Trigonal Fr6Te2SeS from first principles

Fr6Te2SeS was derived from Fr3TeSe (P-6; itself a constructed crystal) by replacing 50% of the Se by S in an ordered pattern.

How was it computed?
The geometry is from r2SCAN (our DFT code, 500 eV cutoff) under symmetry constraints. Single-point runs followed with the hybrid HSE06 (our DFT code) and PBEsol+SOC (VASP). Values from PBEsol (our DFT code) follow a separate relaxation.

Computing times, on virtual CPUs of a shared AMD EPYC server
Method | k-points | One run
r2SCAN (our DFT code) | 3×3×4 | 64 s on 2 CPUs
PBEsol (our DFT code) | 3×3×4 | 73 s on 1 CPU
PBEsol+SOC (VASP) | 3×3×4 | not given
rMGGAC (VASP) | 3×3×4 | not given
r2SCAN+rVV10 (our DFT code) | 3×3×4 | 38 s on 2 CPUs
HSE06 (our DFT code) | 2×2×2 | 50 s on 2 CPUs
DSH (VASP) | 2×2×2 | not given
One run is the wall time to compute the 10-atom cell from scratch, at fixed geometry with those k-points, plus any analysis of its bands, orbitals and charges, which differs between methods. One run of DSH (VASP) leaves out the run for its permittivity.

The formation energy's elemental references include the S8 molecule.

Where are the atoms?
The crystal is trigonal, P3 (No. 143), with a = 9.793 Å, c = 6.080 Å. Its sites are S 1a (0, 0, 0.688); Se 1a (0, 0, 0.314); Te 1b (1/3, 2/3, 0.007), 1c (2/3, 1/3, 0.492); Fr 3d (0.3636, 0.2760, 0.993), 3d (0.0871, 0.3840, 0.507).

What is known of its stability?
At 0 K, r2SCAN finds no imaginary vibration at the zone centre. Its r2SCAN energy of mixing from Fr3TeSe and Fr3TeS in the P-6 structure is +3 meV/atom.

What does the calculation predict?
Property | Method and value
Band gap (eV) | r2SCAN gives 1.78, HSE06 gives 2.17, PBEsol gives 1.34, PBEsol+SOC gives 1.18
Formation energy (eV/atom) | r2SCAN gives −1.141, PBEsol gives −0.929
Volume per atom (Å³) | r2SCAN gives 50.49, PBEsol gives 47.31
Mean static permittivity | r2SCAN gives 7.9, PBEsol gives 8.6
Bulk modulus (GPa) | PBEsol gives 13
Harmonic-mean hole mass (m_e) | r2SCAN gives 1.30, PBEsol gives 1.09

In r2SCAN the gap is indirect; the valence edge is mainly Se p, S p and Te p. The hybrid DSH in the program VASP disagrees on the band gap, giving 3.27 eV.